Relaxed surfaces of Li2CuP (P63/mmc)

Miller indices refer to the conventional cell with roughly a = 4.0 Å, c = 7.6 Å. A slab's termination, or an adsorbate's site, needn't be the most stable one. Unless it was free, the lattice is the bulk crystal's, which may come from another functional.

A (0001) slab (4 Cu, 8 Li and 4 P atoms), relaxed in RPBE:
16
Lattice="4.0689 0 0 -2.0345 3.5238 0 0 0 28.5122" pbc="T T F"
Li 0 2.349 7.165
P 2.034 1.175 8.325
Cu 0 0 8.374
Li 0 2.349 9.7
Li 2.034 1.175 10.994
Cu 0 0 12.29
P 0 2.349 12.296
Li 2.034 1.175 13.596
Li 0 2.349 14.916
Cu 0 0 16.222
P 2.034 1.175 16.216
Li 0 2.349 17.518
Li 2.034 1.175 18.812
Cu 0 0 20.138
P 0 2.349 20.187
Li 2.034 1.175 21.347

A (0001) slab with H added as an adsorbate (12 Cu, 1 H, 24 Li and 12 P atoms), relaxed in RPBE with the first 24 atoms held:
49
Lattice="0 7.0476 0 -6.1034 3.5238 0 0 0 28.5122" pbc="T T F"
Li -4.069 2.349 5.915
Li 0 2.349 5.915
Li -2.034 5.873 5.915
Cu 0 0 7.124
P -2.034 1.175 7.075
Cu -2.034 3.524 7.124
P -4.069 4.698 7.075
P 0 4.698 7.075
Cu -4.069 7.048 7.124
Li -4.069 2.349 8.45
Li 0 2.349 8.45
Li -2.034 5.873 8.45
Li -2.034 1.175 9.744
Li -4.069 4.698 9.744
Li 0 4.698 9.744
Cu 0 0 11.04
P -4.069 2.349 11.046
P 0 2.349 11.046
Cu -2.034 3.524 11.04
P -2.034 5.873 11.046
Cu -4.069 7.048 11.04
Li -2.034 1.175 12.346
Li -4.069 4.698 12.346
Li 0 4.698 12.346
Li 0 2.327 13.698
Li -4.089 2.361 13.698
Li -2.015 5.884 13.698
Cu -2.034 3.524 14.917
Cu -4.069 7.048 14.917
Cu 0 0 15.011
P -2.027 1.17 14.963
P -4.076 4.694 14.963
P 0 4.707 14.963
Li -3.977 2.296 16.322
Li 0 2.456 16.322
Li -2.127 5.82 16.322
Li -1.913 1.105 17.686
Li -4.19 4.628 17.686
Li 0 4.839 17.686
P -4.018 2.32 18.897
P 0 2.408 18.897
Cu -2.034 3.524 18.899
P -2.085 5.844 18.897
Cu -4.069 7.048 18.899
Cu 0 0 19.35
Li -1.947 1.124 20.322
Li -4.157 4.648 20.322
Li 0 4.8 20.322
H 0 0 21.046

A (0001) slab (12 Cu, 24 Li and 12 P atoms), relaxed in RPBE with the first 24 atoms held:
48
Lattice="0 7.0476 0 -6.1034 3.5238 0 0 0 28.5122" pbc="T T F"
Li -4.069 2.349 5.915
Li 0 2.349 5.915
Li -2.034 5.873 5.915
Cu 0 0 7.124
P -2.034 1.175 7.075
Cu -2.034 3.524 7.124
P -4.069 4.698 7.075
P 0 4.698 7.075
Cu -4.069 7.048 7.124
Li -4.069 2.349 8.45
Li 0 2.349 8.45
Li -2.034 5.873 8.45
Li -2.034 1.175 9.744
Li -4.069 4.698 9.744
Li 0 4.698 9.744
Cu 0 0 11.04
P -4.069 2.349 11.046
P 0 2.349 11.046
Cu -2.034 3.524 11.04
P -2.034 5.873 11.046
Cu -4.069 7.048 11.04
Li -2.034 1.175 12.346
Li -4.069 4.698 12.346
Li 0 4.698 12.346
Li -4.069 2.349 13.673
Li 0 2.35 13.673
Li -2.035 5.873 13.673
Cu 0 0 14.977
P -2.034 1.175 14.971
Cu -2.034 3.524 14.98
P -4.069 4.698 14.971
P 0 4.699 14.971
Cu -4.069 7.048 14.98
Li -4.069 2.349 16.273
Li 0 2.349 16.273
Li -2.034 5.873 16.273
Li -2.035 1.175 17.572
Li -4.068 4.699 17.572
Li 0 4.698 17.572
Cu 0 0 18.896
P -4.068 2.349 18.943
P 0 2.35 18.943
Cu -2.034 3.524 18.893
P -2.035 5.872 18.943
Cu -4.069 7.048 18.893
Li -2.035 1.175 20.103
Li -4.069 4.699 20.103
Li 0 4.698 20.103

A (0001) slab with CO added as an adsorbate (1 C, 12 Cu, 24 Li, 1 O and 12 P atoms), relaxed in RPBE with the first 24 atoms held:
50
Lattice="0 7.0476 0 -6.1034 3.5238 0 0 0 28.5122" pbc="T T F"
Li -4.069 2.349 5.915
Li 0 2.349 5.915
Li -2.034 5.873 5.915
Cu 0 0 7.124
P -2.034 1.175 7.075
Cu -2.034 3.524 7.124
P -4.069 4.698 7.075
P 0 4.698 7.075
Cu -4.069 7.048 7.124
Li -4.069 2.349 8.45
Li 0 2.349 8.45
Li -2.034 5.873 8.45
Li -2.034 1.175 9.744
Li -4.069 4.698 9.744
Li 0 4.698 9.744
Cu 0 0 11.04
P -4.069 2.349 11.046
P 0 2.349 11.046
Cu -2.034 3.524 11.04
P -2.034 5.873 11.046
Cu -4.069 7.048 11.04
Li -2.034 1.175 12.346
Li -4.069 4.698 12.346
Li 0 4.698 12.346
Li -4.07 2.35 13.673
Li 0 2.348 13.673
Li -2.035 5.873 13.673
P -2.035 1.174 14.962
Cu -2.034 3.523 14.967
P -4.069 4.698 14.971
P -0.001 4.698 14.962
Cu -4.069 7.049 14.967
Cu -0.002 7.047 14.968
Li -4.07 2.359 16.277
Li -6.096 5.867 16.277
Li -2.043 5.868 16.277
Li -4.07 4.698 17.622
Li -0.001 4.698 17.571
Li -2.035 8.221 17.571
P -0.005 2.351 18.923
Cu -6.101 3.525 18.876
Cu -2.039 3.525 18.879
P -2.032 5.874 18.923
Cu -4.07 7.043 18.879
P -4.07 9.392 18.923
Li -0.001 4.7 20.118
Li -2.033 8.22 20.118
Li -4.073 4.696 20.263
C -4.357 4.532 22.421
O -4.592 4.396 23.539
